Relaxed structures from a DFT study of these cases:
- tetrakis(tert-butoxo)hafnium adsorbed on a full inhibitor layer of (dimethylamino)trimethylsilane (bound by SiMe3(NMe2) + H* → SiC3H9* + C2H7N; 2.5 per nm²) on amorphous HfO2 with 6.7 OH per nm²
- the reaction O-H* + Hf(OtBu)4 → O-Hf(OtBu)3* + tBuOH (Hf(OtBu)4 = tetrakis(tert-butoxo)hafnium) at a full inhibitor layer of (dimethylamino)trimethylsilane (bound by SiMe3(NMe2) + H* → SiC3H9* + C2H7N; 2.5 per nm²) on amorphous HfO2 with 6.7 OH per nm²
- the reaction O-[C3H9Si]* + Hf(OtBu)4 → O-Hf(OtBu)3* + [C3H9Si]OtBu (Hf(OtBu)4 = tetrakis(tert-butoxo)hafnium) at a full inhibitor layer of (dimethylamino)trimethylsilane (bound by SiMe3(NMe2) + H* → SiC3H9* + C2H7N; 2.5 per nm²) on amorphous HfO2 with 6.7 OH per nm²
- tetrakis(tert-butoxo)hafnium adsorbed on a full inhibitor layer of (dimethylamino)trimethylsilane (bound by SiMe3(NMe2) + H* → SiC3H9* + C2H7N; 2.5 per nm²), less one molecule per cell, on amorphous HfO2 with 6.7 OH per nm²
- the reaction O-H* + Hf(OtBu)4 → O-Hf(OtBu)3* + tBuOH (Hf(OtBu)4 = tetrakis(tert-butoxo)hafnium) at a full inhibitor layer of (dimethylamino)trimethylsilane (bound by SiMe3(NMe2) + H* → SiC3H9* + C2H7N; 2.5 per nm²), less one molecule per cell, on amorphous HfO2 with 6.7 OH per nm²
- the reaction O-[C3H9Si]* + Hf(OtBu)4 → O-Hf(OtBu)3* + [C3H9Si]OtBu (Hf(OtBu)4 = tetrakis(tert-butoxo)hafnium) at a full inhibitor layer of (dimethylamino)trimethylsilane (bound by SiMe3(NMe2) + H* → SiC3H9* + C2H7N; 2.5 per nm²), less one molecule per cell, on amorphous HfO2 with 6.7 OH per nm²

They can include metastable forms and reference structures, such as a clean host or a free molecule. Learned potentials proposed many of the starting structures, and made any amorphous part.

A slab (C22H66Hf29O67Si2), relaxed in r2SCAN+rVV10 with the first 49 atoms held:
186
Lattice="11.0452 0 0 -0.3012 10.8186 0 0 0 32.5" pbc="T T F"
H 3.936 6.808 6
O 4.147 7.473 6.655
H 0.503 1.544 7.021
H 2.618 3.776 7.005
O 1.034 0.885 7.479
O 1.971 3.436 7.627
H 6.892 8.544 7.691
O 1.544 9.102 7.869
O 9.528 8.735 8.066
Hf 3.057 7.979 8.209
H 4.377 10.627 8.22
O 2.018 6.307 8.3
O 4.565 9.685 8.312
O 6.901 8.257 8.61
Hf -0.088 9.996 8.559
O 10.165 4.413 8.75
Hf 2.333 1.742 8.914
O 4.261 1.958 8.916
Hf 1.026 4.792 8.981
H 6.879 6.044 8.958
O 9.872 0.572 9.287
O 6.962 5.309 9.578
O 7.571 2.533 9.751
Hf 8.725 8.243 9.782
O 1.72 0.124 9.932
Hf 5.617 9.168 10.042
O 1.548 3.061 10.13
Hf 8.717 4.309 10.109
O 3.958 7.954 10.117
Hf 5.618 2.347 10.356
O 9.403 6.454 10.389
O 10.53 9.066 10.431
O 5.564 0.263 10.567
Hf 8.797 1.012 10.78
O 7.66 9.826 10.836
O 0.983 5.385 10.872
O 5.046 4.194 10.951
O 6.887 7.56 10.973
O 9.74 2.813 11.216
Hf 6.206 5.764 11.69
O 1.466 8.172 11.661
Hf 0.733 10.249 11.7
Hf -0.152 6.857 11.828
Hf 0.517 3.438 11.92
O 7.726 4.499 11.956
O 4.279 2.079 12.061
O 6.846 1.814 12.203
Hf 3.387 7.977 12.179
O 5.192 9.052 12.168
O 9.971 0.178 12.257
O 1.001 1.494 12.347
O 4.181 6.123 12.351
Hf 5.16 0.3 12.631
O 10.287 5.044 12.599
O 2.788 10.187 12.553
Hf 7.381 8.698 12.744
Hf 4.046 3.953 12.826
O 9.404 8.103 12.79
O 2.075 4.007 13.153
O 6.751 6.894 13.477
O 6.706 10.47 13.477
Hf 7.485 3.154 13.591
O 5.809 4.318 13.622
O 0.449 9.91 13.729
O 0.377 6.883 13.921
Hf 10.787 1.074 13.987
O -0.055 3.163 14.208
O 2.995 8.109 14.243
O 8.86 1.753 14.276
O 4.472 0.052 14.532
Hf 10.23 5.158 14.584
Hf 10.143 8.61 14.74
O 3.873 2.786 14.846
O 8.287 4.71 14.833
O 7.938 8.773 14.846
Hf 2.25 10.084 14.755
O 6.537 1.897 15.03
H 5.778 4.9 14.99
Hf 7.895 0.157 15.137
O 1.559 1.233 15.077
Hf 1.878 3.341 15.11
O 3.219 5.228 15.145
Hf 7.439 6.708 15.384
Hf 1.901 6.817 15.374
O 9.618 10.537 15.368
O 9.473 6.851 15.626
O 0.757 5.039 15.817
O 5.869 5.355 15.907
O 0.978 8.638 15.874
Hf 4.853 1.432 15.952
O 6.506 0.012 16.69
O 3.091 10.774 16.695
Hf 4.175 4.86 16.928
O 6.719 7.659 17.001
H 6.068 9.939 17.049
H 10.591 2.8 17.235
O 2.557 3.455 17.164
O 2.901 6.605 17.209
H 2.766 0.066 17.416
H 0.305 1.213 17.423
O 5.129 2.954 17.435
H 9.717 9.725 17.534
H 6.183 7.146 17.616
H 6.003 3.079 17.817
C 0.114 2.163 17.923
H 2.899 7.127 18.014
H -0.149 7.485 18.231
Si 1.647 3.058 18.504
H 8.338 9.111 18.465
H 0.98 9.706 18.517
C 9.261 9.692 18.524
H 0.483 5.201 18.69
O 4.855 5.521 18.675
H 10.506 1.97 18.78
H 9.022 10.719 18.813
H 3.06 1.101 19.236
H 9.498 7.067 19.236
C 10.447 7.605 19.221
H 7.085 0.169 19.436
C 1.107 4.612 19.364
H 3.901 8.402 19.357
C 10.229 9.08 19.524
C 0.519 9.816 19.504
H 5.565 1.067 19.593
C 2.73 2.058 19.645
H 0.674 0.057 19.718
H 1.953 5.233 19.664
H 6.936 7.694 19.717
H 3.63 2.641 19.862
H 5.303 10.141 19.901
C 6.162 0.254 20.012
H 0.065 7.166 19.968
Si 4.941 6.259 20.133
H 2.694 7.377 20.164
C 3.739 7.701 20.184
H 0.525 4.387 20.263
H 7.404 6.088 20.281
H 1.194 9.403 20.256
C 6.672 6.89 20.409
H 2.227 1.853 20.592
O 9.676 9.199 20.821
H 8.261 1.663 21.092
H 3.875 8.272 21.107
H 6.79 2.641 21.22
H 3.466 4.693 21.399
H 6.776 7.275 21.427
C 6.475 0.505 21.483
H 5.156 4.196 21.505
C 4.49 5.062 21.497
C 7.314 1.774 21.63
H 9.531 5.958 21.827
H 4.59 1.469 21.965
H 0.235 1.652 21.973
O 6.916 10.221 21.977
H 4.292 10.53 22.188
C 5.19 0.619 22.299
H 1.291 0.301 22.419
Hf 8.663 9.497 22.409
H 4.576 5.549 22.472
H 7.535 1.967 22.682
H 10.816 6.777 22.725
C 0.804 1.204 22.793
C 9.988 6.068 22.813
H 7.342 5.436 22.939
H 1.574 1.911 23.109
H 10.392 5.102 23.124
H 5.427 0.751 23.356
O 8.452 7.823 23.362
O 9.629 10.777 23.468
H 9.666 2.593 23.62
C 8.956 6.579 23.816
C 10.909 0.858 23.944
C 7.79 5.599 23.921
H 8.127 4.636 24.312
C 10.201 2.115 24.443
H 7.024 5.998 24.589
H 0.823 10.099 24.705
H 10.919 2.83 24.851
C 0.628 0.179 25.076
H 10.412 7.518 25.106
H 9.481 1.859 25.222
C 9.597 6.795 25.184
H 1.386 0.844 25.495
H 9.997 5.86 25.582
H 8.858 7.185 25.886
H 10.682 10.708 25.871

A slab (C22H66Hf29O67Si2), relaxed in r2SCAN+rVV10 with the first 49 atoms held:
186
Lattice="11.0452 0 0 -0.3012 10.8186 0 0 0 32.5" pbc="T T F"
H 3.936 6.808 6
O 4.147 7.473 6.655
H 0.503 1.544 7.021
H 2.618 3.776 7.005
O 1.034 0.885 7.479
O 1.971 3.436 7.627
H 6.892 8.544 7.691
O 1.544 9.102 7.87
O 9.528 8.735 8.066
Hf 3.057 7.979 8.209
H 4.377 10.627 8.22
O 2.018 6.307 8.3
O 4.565 9.685 8.312
O 6.901 8.257 8.61
Hf -0.088 9.996 8.559
O 10.165 4.413 8.75
Hf 2.333 1.742 8.914
O 4.261 1.958 8.916
Hf 1.026 4.792 8.981
H 6.879 6.044 8.958
O 9.872 0.572 9.287
O 6.962 5.309 9.578
O 7.571 2.533 9.751
Hf 8.725 8.243 9.782
O 1.72 0.124 9.932
Hf 5.617 9.168 10.042
O 1.548 3.061 10.13
Hf 8.717 4.309 10.109
O 3.958 7.954 10.117
Hf 5.618 2.347 10.356
O 9.403 6.454 10.389
O 10.53 9.066 10.431
O 5.564 0.263 10.567
Hf 8.797 1.012 10.78
O 7.66 9.826 10.836
O 0.983 5.385 10.872
O 5.046 4.194 10.951
O 6.887 7.56 10.973
O 9.74 2.813 11.216
Hf 6.206 5.764 11.69
O 1.466 8.172 11.661
Hf 0.733 10.249 11.7
Hf -0.152 6.857 11.828
Hf 0.517 3.438 11.92
O 7.726 4.499 11.956
O 4.279 2.079 12.061
O 6.846 1.814 12.203
Hf 3.387 7.977 12.179
O 5.192 9.052 12.168
O 9.968 0.175 12.26
O 0.997 1.491 12.349
O 4.181 6.12 12.352
O 2.786 10.186 12.549
Hf 5.161 0.299 12.629
O 10.287 5.041 12.594
Hf 7.385 8.701 12.742
Hf 4.047 3.958 12.825
O 9.405 8.103 12.788
O 2.079 3.985 13.156
O 6.748 6.893 13.475
O 6.706 10.469 13.476
Hf 7.485 3.148 13.596
O 5.806 4.305 13.63
O 0.447 9.91 13.73
O 0.374 6.883 13.914
Hf 10.79 1.072 13.991
O -0.056 3.162 14.212
O 3.005 8.11 14.235
O 8.864 1.747 14.271
O 4.464 0.064 14.525
Hf 10.226 5.16 14.577
Hf 10.147 8.609 14.746
O 8.283 4.71 14.827
O 7.944 8.774 14.837
Hf 2.25 10.082 14.756
O 3.876 2.791 14.93
O 6.549 1.888 15.045
H 5.784 4.889 15.008
Hf 7.905 0.151 15.135
O 1.562 1.228 15.081
Hf 1.874 3.339 15.123
O 3.223 5.216 15.126
Hf 7.429 6.708 15.375
Hf 1.913 6.811 15.356
O 9.625 10.534 15.391
O 9.464 6.85 15.63
O 0.755 5.056 15.801
O 5.872 5.347 15.921
O 0.985 8.622 15.859
Hf 4.873 1.401 15.974
O 3.115 10.733 16.695
O 6.218 10.784 16.685
Hf 4.164 4.821 16.92
O 6.661 7.711 16.947
H 6.092 9.866 16.988
H 0.138 1.538 17.232
O 2.466 3.528 17.193
O 2.949 6.613 17.174
H 10.287 3.067 17.297
O 5.058 2.903 17.47
H 6.09 7.207 17.535
H 2.524 10.769 17.453
C 10.948 2.401 17.862
H 2.968 7.148 17.97
H 5.81 2.983 18.065
H 9.455 8.593 18.098
H 9.349 10.363 18.105
H 0.996 8.935 18.281
H 0.45 5.567 18.361
H 0.735 10.676 18.39
Si 1.421 3.308 18.474
H 10.386 2.025 18.724
O 4.831 5.464 18.69
C 9.37 9.475 18.74
C 0.805 9.755 18.975
H 4.191 8.524 19.101
H 6.708 0.276 19.21
C 0.874 4.953 19.159
H 8.424 9.409 19.283
H 2.748 1.41 19.37
H 7.502 2.617 19.471
H 7.162 7.401 19.48
H 1.692 5.508 19.626
H 5.059 0.699 19.708
C 10.537 9.557 19.72
H 1.63 9.846 19.685
C 2.345 2.342 19.772
H 0.102 4.794 19.917
H 2.868 7.654 19.915
H 5.904 3.209 20.019
H 10.774 7.415 19.981
C 3.938 7.889 19.958
C 6.046 0.395 20.07
H 3.188 2.935 20.139
Si 4.988 6.333 20.066
C 6.849 2.76 20.338
C 6.776 6.809 20.314
H 7.41 5.924 20.413
H 1.698 2.093 20.617
C 10.597 8.304 20.59
H 5.65 10.249 20.57
O 10.345 10.688 20.559
H 4.072 8.501 20.855
C 6.613 1.425 21.039
H 7.341 3.461 21.016
H 9.652 8.17 21.123
H 6.891 7.403 21.227
H 0.356 8.393 21.325
H 3.349 5.05 21.431
O 7.86 0.949 21.503
C 4.385 5.373 21.551
H 4.99 4.486 21.749
H 9.747 4.919 21.794
H 4.703 1.943 21.933
H 1.17 4.406 21.941
Hf 9.691 0.717 22.005
C 5.693 1.601 22.243
O 10.503 2.449 22.334
H 4.428 6.004 22.444
H 5.582 0.649 22.766
C 9.642 4.622 22.84
H 6.115 2.33 22.939
C 1.045 4.104 22.981
H 8.633 4.227 22.986
H 8.293 8.068 23.092
H 1.788 3.335 23.206
C 10.682 3.561 23.197
H 9.758 5.511 23.463
H 1.235 4.97 23.619
O 9.437 10.428 23.572
H 7.098 9.251 23.656
H 10.625 8.117 23.961
C 7.932 8.617 23.965
C 9.054 9.475 24.543
C 10.499 3.1 24.64
H 7.569 7.894 24.699
H 9.493 2.698 24.787
H 0.173 2.313 24.877
C 10.274 8.617 24.866
H 10.644 3.927 25.338
H 0.036 9.242 25.251
H 8.014 0.032 25.529
H 10.033 7.858 25.614
C 8.574 10.227 25.781
H 9.67 0.054 26.159
H 8.281 9.534 26.571

A slab (C6H30Hf28O63Si2), relaxed in r2SCAN+rVV10 with the first 49 atoms held:
129
Lattice="11.0452 0 0 -0.3012 10.8186 0 0 0 30" pbc="T T F"
H 3.936 6.808 6
O 4.147 7.473 6.655
H 0.503 1.544 7.021
H 2.618 3.776 7.005
O 1.034 0.885 7.479
O 1.971 3.436 7.627
H 6.892 8.544 7.691
O 1.544 9.102 7.87
O 9.528 8.735 8.066
Hf 3.057 7.979 8.209
H 4.377 10.627 8.22
O 2.018 6.307 8.3
O 4.565 9.685 8.312
O 6.901 8.257 8.61
Hf -0.088 9.996 8.559
O 10.165 4.413 8.75
Hf 2.333 1.742 8.914
O 4.261 1.958 8.916
Hf 1.026 4.792 8.981
H 6.879 6.044 8.958
O 9.872 0.572 9.287
O 6.962 5.309 9.578
O 7.571 2.533 9.751
Hf 8.725 8.243 9.782
O 1.72 0.124 9.932
Hf 5.617 9.168 10.042
O 1.548 3.061 10.13
Hf 8.717 4.309 10.109
O 3.958 7.954 10.117
Hf 5.618 2.347 10.356
O 9.403 6.454 10.389
O 10.53 9.066 10.431
O 5.564 0.263 10.567
Hf 8.797 1.012 10.78
O 7.66 9.826 10.836
O 0.983 5.385 10.872
O 5.046 4.194 10.951
O 6.887 7.56 10.973
O 9.74 2.813 11.216
Hf 6.206 5.764 11.69
O 1.466 8.172 11.661
Hf 0.733 10.249 11.7
Hf -0.152 6.857 11.828
Hf 0.517 3.438 11.92
O 7.726 4.499 11.956
O 4.279 2.079 12.061
O 6.846 1.814 12.203
Hf 3.387 7.977 12.179
O 5.192 9.052 12.168
O 9.957 0.167 12.265
O 0.984 1.481 12.341
O 4.178 6.113 12.343
O 2.791 10.178 12.545
Hf 5.161 0.3 12.632
O 10.294 5.04 12.594
Hf 7.388 8.703 12.739
Hf 4.042 3.985 12.799
O 9.406 8.095 12.786
O 2.09 3.905 13.155
O 6.744 6.889 13.469
O 6.699 10.464 13.481
Hf 7.485 3.135 13.605
O 5.793 4.278 13.627
O 0.448 9.906 13.729
O 0.378 6.882 13.917
Hf 10.791 1.067 13.991
O -0.065 3.16 14.219
O 3.008 8.106 14.236
O 8.866 1.738 14.266
O 4.442 0.109 14.524
Hf 10.223 5.161 14.578
Hf 10.154 8.6 14.75
O 8.28 4.705 14.813
O 7.951 8.771 14.828
Hf 2.249 10.078 14.755
H 5.797 4.88 14.973
Hf 7.915 0.138 15.137
O 1.572 1.229 15.071
O 6.56 1.868 15.065
Hf 1.861 3.333 15.143
O 3.199 5.195 15.055
O 3.909 2.846 15.158
Hf 7.418 6.704 15.366
Hf 1.923 6.804 15.372
O 9.632 10.526 15.397
O 9.452 6.845 15.626
O 0.748 5.059 15.804
O 5.876 5.327 15.894
O 0.991 8.62 15.866
Hf 4.916 1.343 16.04
O 3.115 10.686 16.698
O 6.237 10.719 16.69
Hf 4.17 4.682 16.832
O 6.59 7.735 16.893
H 6.136 9.783 16.953
O 3.022 6.537 17.139
H 10.296 3.027 17.235
O 2.39 3.529 17.222
H 0.09 1.476 17.419
H 5.951 7.249 17.425
H 2.529 10.709 17.459
O 5.049 2.795 17.552
C 10.89 2.417 17.923
H 3.05 6.999 17.979
H 5.546 2.926 18.362
Si 1.376 3.316 18.515
H 0.426 5.597 18.532
O 4.82 5.274 18.627
H 10.245 2.175 18.773
H 4.662 8.346 19.128
C 0.922 4.959 19.267
H 7.437 6.886 19.281
H 2.536 1.288 19.374
H 1.812 5.481 19.628
C 2.286 2.275 19.77
H 7.561 5.294 20.036
Si 5.208 6.061 20
C 4.391 7.753 20.008
H 3.221 2.762 20.056
H 0.247 4.828 20.117
C 7.061 6.265 20.098
H 3.298 7.681 20.05
H 1.694 2.129 20.677
H 4.698 8.328 20.886
H 7.362 6.733 21.039
H 5.051 4.094 21.51
H 3.517 4.964 21.463
C 4.603 5.091 21.479
H 4.863 5.595 22.413

A slab (C22H66Hf29O67Si2), relaxed in r2SCAN+rVV10 with the first 49 atoms held:
186
Lattice="11.0452 0 0 -0.3012 10.8186 0 0 0 32.5" pbc="T T F"
H 3.936 6.808 6
O 4.147 7.473 6.655
H 0.503 1.544 7.021
H 2.618 3.776 7.005
O 1.034 0.885 7.479
O 1.971 3.436 7.627
H 6.892 8.544 7.691
O 1.544 9.102 7.869
O 9.528 8.735 8.066
Hf 3.057 7.979 8.209
H 4.377 10.627 8.22
O 2.018 6.307 8.3
O 4.565 9.685 8.312
O 6.901 8.257 8.61
Hf -0.088 9.996 8.559
O 10.165 4.413 8.75
Hf 2.333 1.742 8.914
O 4.261 1.958 8.916
Hf 1.026 4.792 8.981
H 6.879 6.044 8.958
O 9.872 0.572 9.287
O 6.962 5.309 9.578
O 7.571 2.533 9.751
Hf 8.725 8.243 9.782
O 1.72 0.124 9.932
Hf 5.617 9.168 10.042
O 1.548 3.061 10.13
Hf 8.717 4.309 10.109
O 3.958 7.954 10.117
Hf 5.618 2.347 10.356
O 9.403 6.454 10.389
O 10.53 9.066 10.431
O 5.564 0.263 10.567
Hf 8.797 1.012 10.78
O 7.66 9.826 10.836
O 0.983 5.385 10.872
O 5.046 4.194 10.951
O 6.887 7.56 10.973
O 9.74 2.813 11.216
Hf 6.206 5.764 11.69
O 1.466 8.172 11.661
Hf 0.733 10.249 11.7
Hf -0.152 6.857 11.828
Hf 0.517 3.438 11.92
O 7.726 4.499 11.956
O 4.279 2.079 12.061
O 6.846 1.814 12.203
Hf 3.387 7.977 12.179
O 5.192 9.052 12.168
O 9.943 0.154 12.274
O 0.962 1.467 12.332
O 4.172 6.114 12.331
O 2.808 10.174 12.549
O 10.299 5.024 12.58
Hf 5.123 0.3 12.666
Hf 4.003 4.027 12.713
Hf 7.386 8.725 12.731
O 9.399 8.091 12.76
O 2.108 3.754 13.203
O 6.751 6.862 13.438
O 6.669 10.465 13.503
Hf 7.41 3.064 13.694
O 5.686 4.162 13.671
O 0.456 9.905 13.732
O 0.36 6.871 13.887
Hf 10.789 1.062 13.997
O 8.858 1.725 14.245
O 3.02 8.1 14.219
O -0.062 3.149 14.258
O 4.387 0.258 14.558
Hf 10.183 5.131 14.551
Hf 10.144 8.587 14.733
O 8.238 4.677 14.778
O 7.972 8.76 14.803
Hf 2.268 10.109 14.758
H 5.771 4.798 15.005
O 3.193 5.116 14.995
O 1.61 1.227 15.077
Hf 7.911 0.124 15.157
Hf 1.877 3.336 15.233
O 6.6 1.85 15.296
Hf 7.349 6.691 15.312
Hf 1.909 6.812 15.317
O 9.642 10.518 15.403
O 9.398 6.82 15.592
O 0.745 5.078 15.736
O 0.956 8.549 15.846
O 3.936 2.823 15.863
O 5.875 5.27 15.904
O 6.044 7.873 16.335
Hf 4.96 1.118 16.389
H 5.158 7.519 16.465
H 6.097 9.454 16.616
O 6.255 10.45 16.625
O 3.15 10.404 16.686
Hf 4.116 4.679 16.826
H 9.953 3.128 16.941
H 0.262 1.977 16.981
O 3.163 6.627 17.014
O 2.238 3.888 17.376
C 10.756 2.725 17.566
H 2.758 10.323 17.566
H 10.364 5.958 17.696
H 3.197 7.128 17.835
H 7.763 5.976 18.068
H 0.706 10.148 18.114
H 7.749 1.338 18.272
Si 0.866 4.029 18.299
H 4.698 8.303 18.302
O 4.866 1.456 18.35
H 10.275 2.148 18.353
C 0.071 5.719 18.447
H 0.837 6.497 18.39
H 7.47 7.692 18.413
H 1.571 8.666 18.535
H 8.011 3.781 18.624
O 5.003 5.073 18.563
C 7.434 6.686 18.835
C 0.861 9.409 18.905
H -0.091 8.901 19.076
H 9.09 0.848 19.329
C 8.034 1.121 19.303
C 4.678 7.86 19.299
H 10.66 5.81 19.437
Si 5.689 6.283 19.436
H 6.019 2.958 19.495
H 7.46 0.256 19.638
H 8.176 6.63 19.635
H 3.638 7.724 19.615
C 8.339 3.606 19.652
H 9.426 3.568 19.662
H 0.556 1.046 19.769
O 2.658 10.63 19.899
C 1.369 3.667 20.042
H 5.077 8.631 19.959
C 7.761 2.319 20.202
H 1.979 2.781 20.184
C 1.38 10.069 20.176
Hf 4.532 0.917 20.288
O 6.313 2.513 20.308
H 8.029 4.444 20.273
H 1.966 4.515 20.394
C 0.712 0.351 20.594
H 0.501 3.594 20.704
H 6.955 8.606 20.872
H 10.493 10.734 20.873
H 2.192 8.245 21.028
C 5.721 5.717 21.212
H 6.053 4.679 21.253
C 1.502 9.044 21.3
H 1.105 0.912 21.442
O 3.737 2.182 21.529
H 0.529 8.598 21.517
O 5.336 10.62 21.46
H 9.337 1.933 21.608
C 8.255 2.082 21.613
H 4.718 5.747 21.643
H 7.899 9.859 21.676
H 6.375 6.321 21.842
H 4.476 8.124 21.842
C 7.145 9.085 21.831
H 7.78 1.195 22.019
H 1.874 9.523 22.207
H 8.016 2.934 22.252
C 5.87 9.7 22.411
H 7.56 8.341 22.514
H 3.015 4.521 22.564
C 4.82 8.637 22.734
H 1.666 3.394 22.76
C 3.622 2.476 22.919
H 5.345 3.774 23.02
C 2.665 3.647 23.114
H 5.718 2.062 23.227
H 3.958 9.105 23.211
H 2.053 1.034 23.313
H 3.69 0.377 23.424
H 5.227 7.895 23.422
C 4.999 2.843 23.465
H 7.281 0.345 23.614
C 3.071 1.247 23.641
C 6.219 10.394 23.732
H 5.638 0.027 24.184
H 2.603 3.906 24.173
H 6.609 9.649 24.429
H 4.963 2.969 24.55
H 3.054 1.403 24.723

A slab (C18H56Hf29O66Si2), relaxed in r2SCAN+rVV10 with the first 49 atoms held:
171
Lattice="11.0452 0 0 -0.3012 10.8186 0 0 0 32.5" pbc="T T F"
H 3.936 6.808 6
O 4.147 7.473 6.655
H 0.503 1.544 7.021
H 2.618 3.776 7.005
O 1.034 0.885 7.479
O 1.971 3.436 7.627
H 6.892 8.544 7.691
O 1.544 9.102 7.869
O 9.528 8.735 8.066
Hf 3.057 7.979 8.209
H 4.377 10.627 8.22
O 2.018 6.307 8.3
O 4.565 9.685 8.312
O 6.901 8.257 8.61
Hf -0.088 9.996 8.559
O 10.165 4.413 8.75
Hf 2.333 1.742 8.914
O 4.261 1.958 8.916
Hf 1.026 4.792 8.981
H 6.879 6.044 8.958
O 9.872 0.572 9.287
O 6.962 5.309 9.578
O 7.571 2.533 9.751
Hf 8.725 8.243 9.782
O 1.72 0.124 9.932
Hf 5.617 9.168 10.042
O 1.548 3.061 10.13
Hf 8.717 4.309 10.109
O 3.958 7.954 10.117
Hf 5.618 2.347 10.356
O 9.403 6.454 10.389
O 10.53 9.066 10.431
O 5.564 0.263 10.567
Hf 8.797 1.012 10.78
O 7.66 9.826 10.836
O 0.983 5.385 10.872
O 5.046 4.194 10.951
O 6.887 7.56 10.973
O 9.74 2.813 11.216
Hf 6.206 5.764 11.69
O 1.466 8.172 11.661
Hf 0.733 10.249 11.7
Hf -0.152 6.857 11.828
Hf 0.517 3.438 11.92
O 7.726 4.499 11.956
O 4.279 2.079 12.061
O 6.846 1.814 12.203
Hf 3.387 7.977 12.179
O 5.192 9.052 12.168
O 9.953 0.156 12.268
O 0.967 1.474 12.338
O 4.173 6.113 12.325
O 2.802 10.162 12.53
Hf 5.14 0.3 12.643
O 10.307 5.028 12.601
Hf 4.007 4.021 12.72
Hf 7.389 8.713 12.735
O 9.406 8.088 12.772
O 2.103 3.772 13.19
O 6.75 6.871 13.459
O 6.683 10.465 13.485
O 5.713 4.205 13.639
Hf 7.438 3.098 13.66
O 0.458 9.905 13.735
O 0.38 6.869 13.909
Hf 10.798 1.068 13.999
O 8.87 1.739 14.226
O 3.008 8.098 14.233
O -0.063 3.16 14.282
O 4.372 0.241 14.507
Hf 10.197 5.152 14.583
Hf 10.152 8.594 14.743
O 8.248 4.698 14.796
O 7.965 8.767 14.812
Hf 2.264 10.087 14.758
H 5.737 4.88 14.94
O 3.157 5.152 14.993
Hf 7.922 0.135 15.134
O 1.598 1.24 15.086
O 6.606 1.87 15.217
Hf 1.853 3.337 15.217
Hf 7.368 6.711 15.353
Hf 1.911 6.803 15.36
O 9.644 10.526 15.393
O 9.417 6.843 15.607
O 3.967 2.865 15.675
O 0.728 5.082 15.815
O 5.828 5.334 15.855
O 0.96 8.569 15.87
Hf 4.97 1.17 16.241
O 6.214 7.882 16.573
O 6.219 10.491 16.558
H 6.12 9.494 16.654
O 3.165 10.447 16.655
Hf 4.131 4.633 16.792
H 5.402 7.498 16.92
O 3.138 6.536 17.117
H 10.148 3.133 17.171
O 2.29 3.677 17.338
H 0.015 1.628 17.414
H 8.02 5.108 17.471
H 2.884 10.249 17.559
C 10.751 2.566 17.888
H 3.028 6.926 17.989
H 8.04 9.28 17.98
H 7.499 6.73 18.057
H 8.862 0.148 18.195
O 5.003 1.596 18.185
H 1.703 8.46 18.314
C 7.806 5.725 18.355
H 0.194 5.8 18.382
Si 1.175 3.526 18.547
O 5.098 4.731 18.509
C 8.58 9.966 18.635
H 10.089 2.301 18.717
H 9.621 9.644 18.7
H 7.439 2.608 18.771
H 8.745 5.819 18.905
H 0.859 9.86 18.948
C 0.639 5.198 19.178
C 1.338 8.919 19.235
Si 6.494 4.829 19.354
H 2.241 1.555 19.555
H 1.493 5.744 19.587
O 3.405 10.045 19.595
C 7.285 3.173 19.693
H 0.578 8.262 19.663
Hf 5.19 0.494 19.777
H 3.659 7.433 19.796
C 1.988 2.558 19.911
O 6.586 10.422 19.889
H -0.095 5.095 19.984
H 7.356 7.921 19.964
C 7.93 9.989 20.015
H 2.92 3.037 20.225
H 8.264 3.349 20.153
C 2.457 9.194 20.23
H 6.713 2.571 20.399
H 8.951 1.143 20.534
C 7.919 8.59 20.612
C 3.177 7.918 20.651
H 8.935 8.199 20.715
H 1.346 2.455 20.791
H 5.736 6.685 20.823
C 8.976 0.131 20.938
C 6.101 5.669 20.974
H 9.717 10.641 21.049
H 2.493 7.206 21.119
H 1.379 10.814 21.176
H 3.966 8.158 21.367
O 4.949 1.404 21.468
H 5.307 5.109 21.477
C 1.877 9.887 21.46
H 6.961 5.72 21.646
H 7.447 8.599 21.597
H 8.511 0.141 21.927
H 1.152 9.237 21.957
H 2.669 10.127 22.169
H 6.21 3.457 22.597
H 7.245 2.025 22.69
C 5.132 1.598 22.862
H 3.712 3.222 22.921
C 6.345 2.496 23.09
H 5.917 10.56 23.051
H 3 1.629 23.211
C 3.87 2.258 23.409
H 4.196 10.422 23.449
C 5.374 0.245 23.53
H 6.492 2.673 24.158
H 3.949 2.421 24.486
H 5.604 0.372 24.59
